Relaxed structures from a DFT study of a vacancy of Mo in free-standing monolayer 2H-MoTe2

They can include metastable forms and reference structures, such as a clean host or a free molecule. Learned potentials proposed many of the starting structures, and made any amorphous part.

A slab (Mo35Te72, charge -2, net moment 2 μB), relaxed in HSE06:
107
Lattice="21.0747 0 0 -10.5374 18.2512 0 0 0 20" pbc="T T F"
Te 6.944 14.13 8.122
Te -6.968 14.163 8.116
Te 3.465 2.035 8.237
Te 7.004 2.01 8.228
Te 10.547 2.021 8.214
Te 14.091 2.005 8.224
Te 17.653 2.004 8.246
Te 0.04 2.165 8.225
Te 12.312 5.05 8.219
Te -1.744 5.148 8.19
Te 5.257 5.074 8.221
Te 8.782 5.053 8.219
Te 15.839 5.057 8.223
Te 1.77 5.172 8.176
Te -3.507 8.139 8.207
Te 3.512 8.147 8.204
Te 7.022 8.099 8.212
Te 10.544 8.101 8.227
Te 14.063 8.094 8.211
Te 0 8.159 8.215
Te -5.263 11.149 8.22
Te 5.252 11.141 8.216
Te 8.768 11.139 8.216
Te 12.309 11.145 8.219
Te -1.755 11.173 8.205
Te 1.744 11.171 8.205
Te -3.51 14.2 8.228
Te -0.006 14.201 8.206
Te 3.49 14.188 8.219
Te -5.288 17.206 8.179
Te -1.762 17.24 8.215
Te 1.758 17.235 8.215
Te 5.276 17.191 8.19
Te 10.529 14.193 8.283
Te 8.87 17.153 8.333
Te -8.99 17.257 8.446
Mo 10.537 -0.001 10
Mo 5.256 3.049 10.001
Mo 8.786 3.022 10
Mo 12.313 3.019 10
Mo 15.848 3.025 10
Mo -1.705 3.178 10.001
Mo 1.771 3.225 10.002
Mo -3.498 6.133 10.001
Mo 0.012 6.146 10.001
Mo 3.514 6.149 10
Mo 7.026 6.079 10.001
Mo 10.547 6.062 10.001
Mo 14.068 6.071 10.001
Mo -5.267 9.12 10.001
Mo 5.269 9.122 10
Mo 8.767 9.113 10
Mo 12.321 9.113 10.001
Mo -1.76 9.163 10.001
Mo 1.76 9.163 10.001
Mo 10.535 12.105 10
Mo -7.006 12.19 10
Mo -3.502 12.164 10
Mo -0.006 12.181 10
Mo 3.492 12.161 10
Mo 6.996 12.164 10
Mo 8.569 15.047 9.998
Mo -8.593 15.059 9.999
Mo -5.297 15.19 10
Mo -1.744 15.217 10
Mo 1.737 15.209 10
Mo 5.27 15.161 9.999
Mo -6.958 18.222 10
Mo -3.536 18.212 10
Mo 3.529 18.215 10
Mo 6.987 18.179 9.999
Te -8.993 17.261 11.551
Te 10.528 14.194 11.715
Te 8.876 17.158 11.656
Te 3.466 2.034 11.765
Te 7.004 2.01 11.773
Te 10.547 2.02 11.787
Te 14.091 2.004 11.776
Te 17.653 2.002 11.754
Te 0.041 2.177 11.794
Te 12.312 5.05 11.782
Te -1.744 5.148 11.812
Te 5.257 5.074 11.78
Te 8.782 5.053 11.782
Te 15.839 5.056 11.778
Te 1.771 5.172 11.827
Te -3.507 8.139 11.795
Te 3.512 8.147 11.797
Te 7.022 8.099 11.789
Te 10.544 8.101 11.774
Te 14.063 8.094 11.79
Te 0 8.16 11.786
Te -5.263 11.149 11.781
Te 5.252 11.142 11.784
Te 8.768 11.139 11.784
Te 12.309 11.146 11.782
Te -1.755 11.173 11.796
Te 1.744 11.172 11.795
Te -3.51 14.2 11.773
Te -0.006 14.202 11.794
Te 3.491 14.188 11.78
Te -5.289 17.206 11.821
Te -1.762 17.24 11.786
Te 1.758 17.235 11.785
Te 5.277 17.191 11.808
Te 6.945 14.131 11.876
Te -6.969 14.164 11.884

A slab (Mo35Te72, charge -2, net moment 4 μB), relaxed in HSE06:
107
Lattice="21.0747 0 0 -10.5374 18.2512 0 0 0 20" pbc="T T F"
Te -6.952 14.161 8.138
Te 6.952 14.16 8.138
Te 3.479 2.018 8.238
Te 7.014 2.014 8.222
Te 10.539 2.025 8.215
Te 14.064 2.013 8.222
Te 17.598 2.018 8.238
Te -1.75 5.133 8.173
Te 1.751 5.134 8.172
Te 5.255 5.071 8.224
Te 8.777 5.066 8.219
Te 12.3 5.066 8.219
Te 15.822 5.071 8.224
Te -3.511 8.128 8.209
Te 0 8.138 8.22
Te 3.512 8.128 8.209
Te 7.024 8.112 8.21
Te 10.538 8.121 8.225
Te 14.051 8.113 8.21
Te -5.255 11.146 8.218
Te 5.256 11.146 8.217
Te -1.748 11.158 8.204
Te 1.749 11.158 8.204
Te 8.773 11.169 8.218
Te 12.302 11.17 8.218
Te -3.489 14.185 8.219
Te 0 14.189 8.208
Te 3.49 14.184 8.219
Te -5.238 17.199 8.181
Te -1.747 17.231 8.21
Te 1.748 17.231 8.21
Te 5.239 17.199 8.181
Te 0.002 2.038 8.317
Te 10.538 14.254 8.288
Te -8.802 17.22 8.316
Te 8.803 17.219 8.317
Mo 5.265 3.042 10
Mo 8.78 3.033 10
Mo 12.298 3.033 10
Mo 15.812 3.042 10
Mo -1.759 3.184 10
Mo 1.762 3.186 10
Mo -3.491 6.116 10
Mo 0.001 6.112 10
Mo 3.492 6.116 10
Mo 7.021 6.092 10
Mo 10.538 6.081 10
Mo 14.055 6.092 10
Mo -1.761 9.148 10
Mo 1.762 9.148 10
Mo 5.269 9.119 10
Mo 8.767 9.135 10
Mo 12.309 9.135 10
Mo 15.807 9.119 10
Mo -6.996 12.18 10
Mo -3.49 12.156 10
Mo 0 12.165 10
Mo 3.491 12.155 10
Mo 6.996 12.179 10
Mo 10.537 12.151 10
Mo -8.584 15.113 10
Mo 8.584 15.112 10
Mo -5.255 15.178 10
Mo -1.736 15.206 10
Mo 1.737 15.206 10
Mo 5.255 15.177 10
Mo -6.909 18.206 10
Mo -3.5 18.221 10
Mo 0.001 18.248 10
Mo 3.502 18.22 10
Mo 6.911 18.206 10
Te 0.002 2.038 11.683
Te 10.538 14.254 11.712
Te -8.804 17.221 11.683
Te 8.802 17.219 11.683
Te 3.479 2.018 11.762
Te 7.013 2.014 11.778
Te 10.539 2.025 11.785
Te 14.064 2.013 11.778
Te 17.598 2.018 11.762
Te -1.75 5.133 11.827
Te 1.751 5.134 11.828
Te 5.255 5.071 11.776
Te 8.777 5.066 11.781
Te 12.3 5.066 11.781
Te 15.822 5.071 11.776
Te -3.511 8.128 11.791
Te 0 8.138 11.78
Te 3.512 8.128 11.791
Te 7.024 8.112 11.79
Te 10.538 8.121 11.775
Te 14.051 8.113 11.79
Te -5.255 11.146 11.783
Te 5.256 11.146 11.782
Te -1.748 11.158 11.796
Te 1.749 11.158 11.796
Te 8.773 11.17 11.782
Te 12.302 11.17 11.782
Te -3.489 14.185 11.781
Te 0 14.189 11.792
Te 3.49 14.184 11.781
Te -5.238 17.199 11.819
Te -1.747 17.231 11.79
Te 1.748 17.231 11.79
Te 5.239 17.198 11.819
Te -6.952 14.162 11.862
Te 6.952 14.16 11.862

A slab (Mo35Te72, charge -2, net moment 6 μB), relaxed in HSE06:
107
Lattice="21.0747 0 0 -10.5374 18.2512 0 0 0 20" pbc="T T F"
Te -1.743 5.153 8.148
Te 1.744 5.152 8.149
Te 7.015 2.013 8.22
Te 10.538 2.027 8.211
Te 14.061 2.013 8.22
Te 5.252 5.068 8.218
Te 8.775 5.066 8.223
Te 12.302 5.066 8.224
Te 15.825 5.068 8.22
Te -3.512 8.128 8.215
Te 0.001 8.148 8.216
Te 3.514 8.128 8.214
Te 7.026 8.114 8.211
Te 10.539 8.121 8.225
Te 14.051 8.113 8.212
Te -5.256 11.147 8.217
Te 5.258 11.148 8.216
Te -1.748 11.16 8.204
Te 1.75 11.16 8.203
Te 8.775 11.172 8.222
Te 12.302 11.172 8.222
Te -6.949 14.168 8.156
Te -3.483 14.179 8.219
Te 0.001 14.187 8.205
Te 3.485 14.18 8.219
Te 6.954 14.17 8.157
Te -5.206 17.186 8.155
Te -1.742 17.23 8.215
Te 1.745 17.231 8.216
Te 5.21 17.188 8.156
Te 0.001 2.042 8.305
Te 3.465 1.998 8.275
Te 17.61 1.997 8.277
Te 10.537 14.254 8.283
Te -8.775 17.233 8.322
Te 8.782 17.237 8.331
Mo 10.538 0.004 10.001
Mo 5.277 3.048 9.999
Mo 8.782 3.028 10
Mo 12.295 3.027 10.001
Mo 15.799 3.047 10
Mo -1.739 3.24 9.993
Mo 1.742 3.239 9.993
Mo -3.487 6.108 9.999
Mo 0.001 6.125 9.997
Mo 3.49 6.107 9.997
Mo 7.013 6.092 10
Mo 10.538 6.084 10.001
Mo 14.064 6.092 10.001
Mo 5.273 9.124 10
Mo 8.769 9.134 10.002
Mo 12.308 9.134 10.002
Mo 15.804 9.124 10.001
Mo -1.758 9.153 10
Mo 1.76 9.152 9.999
Mo -6.993 12.177 10.003
Mo -3.49 12.153 10.002
Mo 0.001 12.168 10.001
Mo 3.492 12.153 10.001
Mo 6.995 12.177 10.003
Mo 10.539 12.158 10.004
Mo -8.601 15.125 10.004
Mo 8.603 15.126 10.008
Mo -5.233 15.189 10.002
Mo -1.731 15.2 10.001
Mo 1.734 15.2 10.001
Mo 5.235 15.19 10.003
Mo -6.863 18.139 10.001
Mo 6.865 18.14 10.005
Mo -3.503 18.219 10.001
Mo 3.506 18.22 10.002
Te 0.001 2.028 11.664
Te 3.462 2.002 11.72
Te 17.616 2.003 11.722
Te 10.539 14.253 11.727
Te -8.775 17.235 11.683
Te 8.773 17.233 11.692
Te 7.014 2.014 11.779
Te 10.538 2.028 11.79
Te 14.063 2.014 11.781
Te -1.741 5.147 11.844
Te 1.744 5.147 11.842
Te 5.25 5.069 11.779
Te 8.774 5.066 11.777
Te 12.302 5.066 11.778
Te 15.827 5.069 11.78
Te -3.51 8.126 11.785
Te 0.001 8.145 11.781
Te 3.513 8.126 11.784
Te 7.024 8.112 11.79
Te 10.538 8.12 11.779
Te 14.052 8.112 11.792
Te -5.254 11.146 11.787
Te 5.256 11.146 11.787
Te -1.747 11.158 11.798
Te 1.749 11.158 11.797
Te 8.774 11.171 11.783
Te 12.302 11.171 11.784
Te -3.482 14.179 11.784
Te 0.001 14.187 11.798
Te 3.484 14.179 11.784
Te -5.206 17.187 11.848
Te -1.742 17.231 11.787
Te 1.744 17.231 11.786
Te 5.207 17.187 11.849
Te -6.948 14.167 11.851
Te 6.948 14.166 11.852

A slab (Mo35Te72, charge -2), relaxed in HSE06:
107
Lattice="21.0747 0 0 -10.5374 18.2512 0 0 0 20" pbc="T T F"
Te 7.029 2.02 8.224
Te 10.559 2.021 8.211
Te 14.096 2 8.222
Te 3.519 2.058 8.232
Te 15.853 5.042 8.222
Te -1.718 5.11 8.186
Te 5.271 5.09 8.219
Te 8.793 5.061 8.22
Te 12.324 5.052 8.222
Te 1.778 5.171 8.159
Te -3.508 8.121 8.216
Te -0.003 8.147 8.217
Te 3.511 8.145 8.206
Te 7.027 8.109 8.212
Te 10.551 8.104 8.22
Te 14.066 8.095 8.212
Te 5.238 11.137 8.205
Te 8.764 11.14 8.219
Te -5.277 11.16 8.216
Te -1.769 11.169 8.206
Te 1.732 11.166 8.207
Te 12.303 11.153 8.225
Te 6.948 14.124 8.159
Te -7.029 14.217 8.169
Te -3.535 14.208 8.232
Te -0.021 14.198 8.206
Te 3.48 14.178 8.217
Te 10.515 14.173 8.231
Te -5.288 17.23 8.169
Te -1.766 17.241 8.216
Te 1.749 17.228 8.215
Te 5.252 17.182 8.185
Te 17.666 1.967 8.259
Te 0.11 2.073 8.279
Te 8.795 17.117 8.277
Te -8.991 17.361 8.387
Mo 3.595 0.002 10
Mo 10.535 0 10
Mo 8.805 3.028 10
Mo 12.324 3.017 10
Mo 15.857 3.011 10
Mo -1.669 3.139 10
Mo 5.294 3.069 10
Mo 1.825 3.247 10.001
Mo -3.476 6.096 10
Mo 0.023 6.125 10
Mo 3.511 6.143 10
Mo 7.035 6.091 10
Mo 10.559 6.071 10
Mo 14.087 6.068 10
Mo -5.27 9.127 10
Mo 5.266 9.127 10
Mo 8.779 9.112 10
Mo 12.318 9.111 10
Mo -1.762 9.155 10
Mo 1.755 9.156 10
Mo 6.972 12.138 10
Mo 10.526 12.132 10
Mo -7.013 12.202 10
Mo -3.519 12.164 10
Mo -0.02 12.178 10
Mo 3.485 12.151 9.999
Mo 8.638 15.045 10
Mo -8.742 15.138 10
Mo -5.311 15.234 10
Mo -1.757 15.216 10
Mo 1.727 15.199 9.999
Mo 5.244 15.167 10
Mo 6.983 18.125 9.999
Mo -3.536 18.224 10
Mo 3.519 18.212 10
Te -8.991 17.36 11.614
Te 17.666 1.967 11.74
Te 0.11 2.071 11.721
Te 8.797 17.118 11.721
Te 7.03 2.019 11.775
Te 10.559 2.021 11.788
Te 14.096 2 11.778
Te 3.519 2.058 11.769
Te 15.853 5.041 11.778
Te -1.718 5.11 11.815
Te 5.271 5.091 11.781
Te 8.794 5.061 11.779
Te 12.324 5.052 11.778
Te 1.779 5.172 11.841
Te -3.508 8.121 11.784
Te -0.003 8.147 11.783
Te 3.511 8.145 11.794
Te 7.027 8.109 11.787
Te 10.551 8.104 11.779
Te 14.066 8.095 11.788
Te 5.238 11.137 11.794
Te 8.764 11.14 11.78
Te -5.277 11.16 11.784
Te -1.769 11.169 11.794
Te 1.733 11.166 11.793
Te 12.303 11.153 11.775
Te 6.948 14.124 11.841
Te -7.029 14.217 11.83
Te -3.535 14.208 11.767
Te -0.021 14.198 11.793
Te 3.48 14.178 11.782
Te 10.515 14.173 11.769
Te -5.289 17.23 11.831
Te -1.766 17.24 11.784
Te 1.749 17.228 11.784
Te 5.252 17.182 11.814

A slab (Mo35Te72, net moment 2 μB), relaxed in HSE06:
107
Lattice="21.0747 0 0 -10.5374 18.2512 0 0 0 20" pbc="T T F"
Te 7.09 2.05 8.217
Te 10.572 2.036 8.209
Te 14.074 2.012 8.228
Te 17.588 1.98 8.206
Te 3.643 2.103 8.16
Te -1.698 4.965 8.22
Te 1.801 5.044 8.191
Te 5.32 5.115 8.217
Te 8.826 5.096 8.212
Te 12.33 5.079 8.214
Te 15.842 5.055 8.213
Te -3.502 8.082 8.22
Te 0.003 8.066 8.227
Te 3.517 8.107 8.21
Te 7.05 8.138 8.209
Te 10.563 8.139 8.214
Te 14.067 8.122 8.213
Te -1.778 11.141 8.215
Te 1.727 11.131 8.209
Te 5.24 11.133 8.205
Te -5.289 11.179 8.221
Te 8.78 11.183 8.229
Te 12.299 11.192 8.214
Te -3.55 14.221 8.228
Te -0.034 14.182 8.209
Te 3.467 14.169 8.224
Te 6.943 14.151 8.173
Te 10.509 14.242 8.207
Te -7.086 14.299 8.221
Te -1.758 17.243 8.21
Te 1.724 17.222 8.205
Te 5.19 17.189 8.172
Te -5.269 17.289 8.192
Te 0.165 1.808 8.302
Te 8.665 17.17 8.317
Te -8.89 17.494 8.306
Mo 7.04 0.01 10
Mo 10.535 0.006 10
Mo 3.608 0.166 10.001
Mo 19.39 2.913 9.999
Mo 1.946 3.039 9.999
Mo 12.322 3.047 10
Mo 15.853 3.03 9.999
Mo 5.343 3.085 10
Mo 8.838 3.067 10
Mo -3.467 6.035 9.999
Mo 0.041 6.011 9.999
Mo 3.529 6.091 10
Mo 7.075 6.12 10
Mo 10.579 6.108 10
Mo 14.086 6.087 10
Mo -5.262 9.13 10
Mo -1.757 9.106 10
Mo 1.757 9.109 10
Mo 5.273 9.12 10
Mo 8.8 9.147 10
Mo 12.315 9.156 10
Mo 3.482 12.132 10
Mo -7.044 12.232 10.001
Mo -3.53 12.176 10
Mo -0.022 12.155 10
Mo 6.972 12.165 10
Mo 10.551 12.215 10.001
Mo 8.677 15.084 10
Mo -1.769 15.218 10
Mo 1.711 15.2 10
Mo 5.238 15.192 10
Mo -5.311 15.282 10.001
Mo 12.218 15.336 10.001
Mo 3.484 18.206 10
Mo 6.864 18.223 10
Te 0.165 1.808 11.698
Te 8.665 17.17 11.683
Te -8.89 17.494 11.695
Te 7.09 2.05 11.783
Te 10.572 2.036 11.791
Te 14.075 2.012 11.771
Te 17.588 1.98 11.793
Te 3.643 2.104 11.84
Te -1.698 4.965 11.779
Te 1.8 5.043 11.807
Te 5.32 5.115 11.783
Te 8.826 5.096 11.788
Te 12.33 5.079 11.786
Te 15.842 5.055 11.786
Te -3.501 8.081 11.779
Te 0.003 8.066 11.772
Te 3.516 8.107 11.79
Te 7.049 8.137 11.791
Te 10.563 8.138 11.786
Te 14.067 8.121 11.787
Te -1.777 11.141 11.785
Te 1.727 11.131 11.791
Te 5.24 11.133 11.795
Te -5.289 11.178 11.78
Te 8.78 11.183 11.772
Te 12.299 11.192 11.787
Te -3.55 14.22 11.773
Te -0.033 14.181 11.791
Te 3.467 14.169 11.776
Te 6.943 14.151 11.827
Te 10.509 14.242 11.795
Te -7.087 14.299 11.781
Te -1.758 17.243 11.79
Te 1.725 17.223 11.794
Te 5.189 17.189 11.827
Te -5.269 17.289 11.809

A slab (Mo35Te72, charge -1, net moment 1 μB), relaxed in HSE06:
107
Lattice="21.0747 0 0 -10.5374 18.2512 0 0 0 20" pbc="T T F"
Te -1.748 5.164 8.127
Te 1.752 5.164 8.127
Te -6.948 14.153 8.118
Te 6.949 14.152 8.12
Te 3.52 2.024 8.214
Te 7.026 2.013 8.22
Te 10.54 2.026 8.212
Te 14.054 2.012 8.22
Te 17.558 2.023 8.217
Te 5.247 5.082 8.241
Te 8.777 5.064 8.215
Te 12.301 5.063 8.216
Te 15.831 5.082 8.241
Te -3.514 8.145 8.198
Te 0.002 8.139 8.248
Te 3.517 8.146 8.198
Te 7.025 8.108 8.202
Te 10.539 8.111 8.229
Te 14.052 8.108 8.201
Te -5.255 11.146 8.222
Te 5.258 11.146 8.223
Te -1.748 11.169 8.196
Te 1.75 11.169 8.197
Te 8.768 11.152 8.216
Te 12.309 11.152 8.216
Te -3.495 14.192 8.223
Te 0.001 14.194 8.21
Te 3.496 14.192 8.223
Te -5.244 17.197 8.175
Te -1.747 17.235 8.208
Te 1.75 17.235 8.21
Te 5.247 17.196 8.177
Te 10.538 14.196 8.276
Te -8.879 17.222 8.441
Te 8.88 17.222 8.439
Te 0 1.961 8.606
Mo 10.538 0 10
Mo 5.275 3.03 9.999
Mo 8.784 3.033 10
Mo 12.296 3.032 10
Mo 15.802 3.03 10
Mo -1.894 3.302 10
Mo 1.897 3.298 9.999
Mo -3.454 6.145 9.999
Mo 0.001 6.063 9.999
Mo 3.458 6.146 9.999
Mo 7.03 6.098 9.999
Mo 10.539 6.069 10
Mo 14.049 6.099 10
Mo 5.275 9.112 10
Mo 8.759 9.126 10
Mo 12.319 9.126 10
Mo 15.802 9.113 9.999
Mo -1.783 9.168 9.999
Mo 1.787 9.168 9.999
Mo 10.538 12.117 10
Mo -7 12.189 10
Mo -3.487 12.16 9.999
Mo 0 12.166 10
Mo 3.49 12.161 10
Mo 7.003 12.187 10.001
Mo -8.581 15.043 10.001
Mo 8.583 15.043 10.001
Mo -5.278 15.183 9.999
Mo -1.738 15.216 9.999
Mo 1.741 15.214 10
Mo 5.278 15.182 10.001
Mo -6.898 18.223 9.999
Mo -3.508 18.215 9.999
Mo 3.512 18.216 10.001
Mo 6.901 18.221 10
Te 0.001 1.96 11.393
Te -8.877 17.222 11.56
Te 8.882 17.222 11.559
Te 10.538 14.196 11.725
Te 3.52 2.024 11.783
Te 7.025 2.013 11.778
Te 10.539 2.026 11.788
Te 14.053 2.012 11.781
Te 17.558 2.023 11.783
Te 5.247 5.082 11.757
Te 8.777 5.063 11.785
Te 12.302 5.063 11.784
Te 15.832 5.083 11.758
Te -3.514 8.146 11.8
Te 0.002 8.139 11.75
Te 3.517 8.145 11.801
Te 7.025 8.107 11.798
Te 10.539 8.111 11.771
Te 14.053 8.108 11.798
Te -5.255 11.146 11.777
Te 5.258 11.145 11.777
Te -1.748 11.168 11.802
Te 1.75 11.168 11.802
Te 8.768 11.151 11.785
Te 12.31 11.152 11.784
Te -3.495 14.192 11.776
Te 0 14.194 11.79
Te 3.496 14.192 11.778
Te -5.245 17.197 11.823
Te -1.747 17.235 11.791
Te 1.749 17.235 11.791
Te 5.247 17.196 11.825
Te -1.748 5.165 11.872
Te 1.752 5.164 11.87
Te -6.947 14.152 11.881
Te 6.95 14.152 11.882

A slab (Mo35Te72, charge -1, net moment 1 μB), relaxed in HSE06:
107
Lattice="21.0747 0 0 -10.5374 18.2512 0 0 0 20" pbc="T T F"
Te 17.626 1.948 8.245
Te 7.084 2.043 8.224
Te 10.576 2.032 8.218
Te 14.085 2.009 8.223
Te 3.629 2.102 8.178
Te -1.693 4.995 8.21
Te 15.854 5.04 8.224
Te 1.797 5.077 8.186
Te 5.313 5.116 8.224
Te 8.823 5.091 8.217
Te 12.335 5.074 8.222
Te -3.502 8.084 8.228
Te 0.002 8.084 8.231
Te 3.516 8.119 8.21
Te 7.049 8.14 8.217
Te 10.565 8.134 8.219
Te 14.069 8.116 8.216
Te -1.78 11.145 8.214
Te 1.726 11.138 8.214
Te 5.236 11.138 8.207
Te -5.29 11.177 8.225
Te 8.784 11.182 8.224
Te 12.296 11.194 8.22
Te 6.948 14.148 8.202
Te -3.548 14.217 8.231
Te -0.034 14.182 8.214
Te 3.459 14.165 8.213
Te -7.082 14.293 8.217
Te 10.495 14.258 8.219
Te 8.617 17.126 8.17
Te -1.758 17.24 8.211
Te 1.726 17.218 8.211
Te 5.189 17.188 8.197
Te -5.265 17.276 8.189
Te 0.169 1.838 8.329
Te -8.916 17.49 8.328
Mo 7.039 -0.001 10.003
Mo 10.531 -0.001 10.004
Mo 3.62 0.132 10.003
Mo -1.649 2.978 10.006
Mo 12.334 3.041 10.004
Mo 15.853 3.013 10.005
Mo 1.931 3.104 10.006
Mo 5.344 3.087 10.004
Mo 8.837 3.061 10.003
Mo -3.456 6.037 10.005
Mo 0.037 6.037 10.005
Mo 3.524 6.11 10.004
Mo 7.072 6.12 10.003
Mo 10.579 6.103 10.003
Mo 14.093 6.085 10.004
Mo -5.266 9.129 10.004
Mo -1.759 9.118 10.004
Mo 1.759 9.119 10.004
Mo 5.267 9.126 10.003
Mo 8.806 9.15 10.003
Mo 12.318 9.151 10.003
Mo 3.477 12.144 10.003
Mo 6.975 12.138 10.003
Mo -7.043 12.233 10.003
Mo -3.528 12.173 10.003
Mo -0.029 12.155 10.003
Mo 10.544 12.215 10.002
Mo 8.681 15.138 10.003
Mo -1.77 15.218 10.003
Mo 1.715 15.19 10.003
Mo 5.203 15.173 10.003
Mo -8.84 15.327 10.003
Mo -5.309 15.27 10.002
Mo 6.928 18.148 10.003
Mo 3.469 18.221 10.004
Te 0.171 1.84 11.685
Te -8.913 17.488 11.681
Te 17.625 1.947 11.766
Te 7.084 2.043 11.783
Te 10.576 2.032 11.79
Te 14.084 2.009 11.786
Te 3.63 2.101 11.83
Te -1.693 4.996 11.802
Te 15.853 5.041 11.786
Te 1.799 5.079 11.824
Te 5.313 5.116 11.783
Te 8.823 5.091 11.789
Te 12.334 5.074 11.786
Te -3.502 8.085 11.78
Te 0.002 8.085 11.778
Te 3.517 8.119 11.796
Te 7.05 8.141 11.788
Te 10.565 8.135 11.787
Te 14.068 8.117 11.791
Te -1.78 11.146 11.793
Te 1.726 11.139 11.793
Te 5.237 11.138 11.798
Te -5.291 11.178 11.781
Te 8.784 11.182 11.781
Te 12.296 11.195 11.785
Te 6.948 14.147 11.803
Te -3.549 14.217 11.774
Te -0.035 14.182 11.793
Te 3.459 14.165 11.794
Te -7.082 14.293 11.788
Te 10.495 14.258 11.786
Te 8.623 17.127 11.829
Te -1.758 17.239 11.795
Te 1.725 17.217 11.796
Te 5.19 17.188 11.81
Te -5.266 17.275 11.817

A slab (Mo35Te72, charge -2, net moment 2 μB), relaxed in HSE06:
107
Lattice="21.0747 0 0 -10.5374 18.2512 0 0 0 20" pbc="T T F"
Te -6.947 14.14 8.079
Te 6.956 14.141 8.078
Te -5.282 17.203 8.146
Te 5.289 17.203 8.145
Te 3.442 2.036 8.222
Te 6.995 2.015 8.2
Te 10.541 2.026 8.188
Te 14.088 2.015 8.201
Te 17.639 2.037 8.221
Te 5.247 5.071 8.205
Te 8.775 5.056 8.199
Te 12.308 5.056 8.199
Te 15.836 5.071 8.206
Te -1.746 5.159 8.177
Te 1.754 5.159 8.177
Te -3.503 8.144 8.188
Te 3.511 8.144 8.188
Te 7.019 8.097 8.19
Te 10.542 8.102 8.207
Te 14.064 8.097 8.191
Te 0.004 8.159 8.203
Te -5.253 11.145 8.195
Te 5.262 11.145 8.195
Te 8.769 11.138 8.189
Te 12.314 11.138 8.189
Te -1.745 11.173 8.182
Te 1.753 11.173 8.182
Te -3.494 14.195 8.191
Te 0.004 14.204 8.178
Te 3.502 14.195 8.19
Te 10.542 14.181 8.242
Te -1.757 17.243 8.186
Te 1.765 17.243 8.186
Te -8.908 17.178 8.304
Te 8.914 17.178 8.301
Te 0.003 2.067 8.373
Mo -8.577 15.057 9.948
Mo 8.585 15.058 9.948
Mo 10.541 0.003 9.972
Mo 5.245 3.04 9.98
Mo 8.777 3.022 9.976
Mo 12.305 3.022 9.976
Mo 15.837 3.04 9.981
Mo -1.744 3.215 10.011
Mo 1.749 3.214 10.011
Mo -3.498 6.144 9.984
Mo 3.506 6.144 9.983
Mo 7.02 6.078 9.981
Mo 10.541 6.063 9.98
Mo 14.063 6.078 9.982
Mo 0.004 6.152 10.001
Mo -5.264 9.124 9.98
Mo 5.272 9.124 9.98
Mo 8.763 9.115 9.978
Mo 12.32 9.115 9.978
Mo -1.757 9.169 9.983
Mo 1.765 9.169 9.983
Mo 10.542 12.103 9.967
Mo -7 12.183 9.971
Mo -3.493 12.168 9.974
Mo 0.004 12.186 9.976
Mo 3.501 12.168 9.973
Mo 7.009 12.184 9.971
Mo -5.282 15.178 9.961
Mo -1.738 15.217 9.97
Mo 1.746 15.218 9.969
Mo 5.29 15.178 9.961
Mo -6.977 18.204 9.956
Mo -3.534 18.217 9.968
Mo 3.542 18.218 9.968
Mo 6.985 18.205 9.955
Te -8.979 17.248 11.509
Te 8.989 17.25 11.505
Te 3.451 2.007 11.74
Te 6.998 2.006 11.749
Te 14.084 2.006 11.749
Te 17.631 2.007 11.741
Te -3.501 14.202 11.745
Te 3.509 14.203 11.745
Te 10.541 14.203 11.67
Te 10.541 2.021 11.762
Te 5.249 5.067 11.76
Te 8.776 5.052 11.761
Te 12.307 5.052 11.761
Te 15.834 5.067 11.76
Te -1.752 5.169 11.822
Te 1.76 5.169 11.822
Te -3.506 8.148 11.778
Te 3.514 8.148 11.778
Te 7.021 8.101 11.77
Te 10.541 8.104 11.752
Te 14.062 8.101 11.77
Te 0.004 8.173 11.774
Te 8.773 11.149 11.757
Te 12.311 11.149 11.757
Te -5.256 11.155 11.756
Te -1.747 11.183 11.773
Te 1.756 11.183 11.773
Te 5.265 11.155 11.755
Te -6.961 14.163 11.843
Te 0.004 14.21 11.765
Te 6.97 14.164 11.842
Te -5.291 17.2 11.774
Te -1.76 17.242 11.754
Te 1.768 17.242 11.754
Te 5.299 17.2 11.773
Te 0.003 2.271 11.922
